Relaxed crystal structures

BaCu2Se2 (I4/mmm), relaxed in r2SCAN+rVV10:
{"group": "I4/mmm", "cell": {"a": 4.013, "c": 13.109}, "sites": [["Ba", "2a", 0, 0, 0], ["Cu", "4d", 0, 0.5, 0.25], ["Se", "4e", 0, 0, 0.3627]]}

Li3BaCuSe3 (Pmm2), relaxed in r2SCAN+rVV10:
{"group": "Pmm2", "cell": {"a": 4.103, "b": 4.103, "c": 9.585}, "sites": [["Ba", "1a", 0, 0, 0], ["Se", "1d", 0.5, 0.5, 0.1878], ["Cu", "1b", 0, 0.5, 0.3351], ["Li", "1c", 0.5, 0, 0.3408], ["Se", "1a", 0, 0, 0.4887], ["Li", "1b", 0, 0.5, 0.6445], ["Li", "1c", 0.5, 0, 0.6471], ["Se", "1d", 0.5, 0.5, 0.8035]]}

Li3BaCuSe3 (Pmma), relaxed in r2SCAN+rVV10:
{"group": "Pmma", "cell": {"a": 8.204, "b": 4.102, "c": 9.596}, "sites": [["Ba", "2a", 0, 0, 0], ["Se", "2c", 0, 0, 0.5], ["Cu", "2e", 0.25, 0, 0.3374], ["Li", "2e", 0.25, 0, 0.6509], ["Se", "2f", 0.25, 0.5, 0.1938], ["Se", "2f", 0.25, 0.5, 0.8101], ["Li", "4j", 0.0027, 0.5, 0.3478]]}

Li3BaCuSe3 (Cmme), relaxed in r2SCAN+rVV10:
{"group": "Cmme", "cell": {"a": 8.2, "b": 8.205, "c": 9.605}, "sites": [["Ba", "4c", 0, 0, 0], ["Se", "4d", 0, 0, 0.5], ["Cu", "4g", 0, 0.25, 0.3374], ["Li", "4g", 0, 0.25, 0.6488], ["Li", "8l", 0.25, 0, 0.3475], ["Se", "8n", 0.2476, 0.25, 0.1916]]}

Li3BaCuSe3 (R3m), relaxed in r2SCAN+rVV10:
{"group": "R3m", "cell": {"a": 4.272, "c": 32.31}, "sites": [["Ba", "3a", 0, 0, 0], ["Se", "3a", 0, 0, 0.496], ["Se", "3a", 0, 0, 0.2687], ["Se", "3a", 0, 0, 0.7297], ["Cu", "3a", 0, 0, 0.4178], ["Li", "3a", 0, 0, 0.5764], ["Li", "3a", 0, 0, 0.8059], ["Li", "3a", 0, 0, 0.1892]]}
